Relaxed crystal structures

Mn14CoGe (Pm-3m), relaxed in r2SCAN:
{"group": "Pm-3m", "cell": {"a": 6.133}, "sites": [["Ge", "1a", 0, 0, 0], ["Co", "1b", 0.5, 0.5, 0.5], ["Mn", "3c", 0, 0.5, 0.5], ["Mn", "3d", 0.5, 0, 0], ["Mn", "8g", 0.256, 0.256, 0.256]]}

Mn3CoGe2 (P-6m2), relaxed in r2SCAN:
{"group": "P-6m2", "cell": {"a": 4.202, "c": 5.337}, "sites": [["Mn", "2g", 0, 0, 0.2457], ["Co", "1c", "1/3", "2/3", 0], ["Ge", "1e", "2/3", "1/3", 0], ["Ge", "1d", "1/3", "2/3", 0.5], ["Mn", "1f", "2/3", "1/3", 0.5]]}

Mn5CoGe2 (Amm2), relaxed in r2SCAN:
{"group": "Amm2", "cell": {"a": 4.339, "b": 5.522, "c": 9.194}, "sites": [["Ge", "2a", 0, 0, 0.3333], ["Co", "2a", 0, 0, 0.846], ["Mn", "4d", 0, 0.2504, 0.5861], ["Ge", "2b", 0.5, 0, 0.6589], ["Mn", "2b", 0.5, 0, 0.1533], ["Mn", "4e", 0.5, 0.2516, 0.3995]]}

Mn11CoGe4 (Pmm2), relaxed in r2SCAN:
{"group": "Pmm2", "cell": {"a": 4.386, "b": 5.395, "c": 9.301}, "sites": [["Ge", "1a", 0, 0, 0.3333], ["Ge", "1b", 0, 0.5, 0.8301], ["Co", "1a", 0, 0, 0.8407], ["Mn", "1b", 0, 0.5, 0.3356], ["Mn", "2g", 0, 0.2483, 0.5897], ["Mn", "2g", 0, 0.247, 0.0772], ["Ge", "1c", 0.5, 0, 0.6584], ["Ge", "1d", 0.5, 0.5, 0.1569], ["Mn", "1c", 0.5, 0, 0.1581], ["Mn", "1d", 0.5, 0.5, 0.6506], ["Mn", "2h", 0.5, 0.2477, 0.4071], ["Mn", "2h", 0.5, 0.2474, 0.8991]]}

Mn9CoGe4 (I222), relaxed in r2SCAN:
{"group": "I222", "cell": {"a": 11.777, "b": 6.264, "c": 5.286}, "sites": [["Co", "2a", 0, 0, 0], ["Mn", "2c", 0, 0, 0.5], ["Mn", "4e", 0.2267, 0, 0], ["Mn", "4f", 0.2271, 0, 0.5], ["Mn", "8k", 0.097, 0.6854, 0.7497], ["Ge", "8k", 0.1206, 0.2784, 0.7523]]}
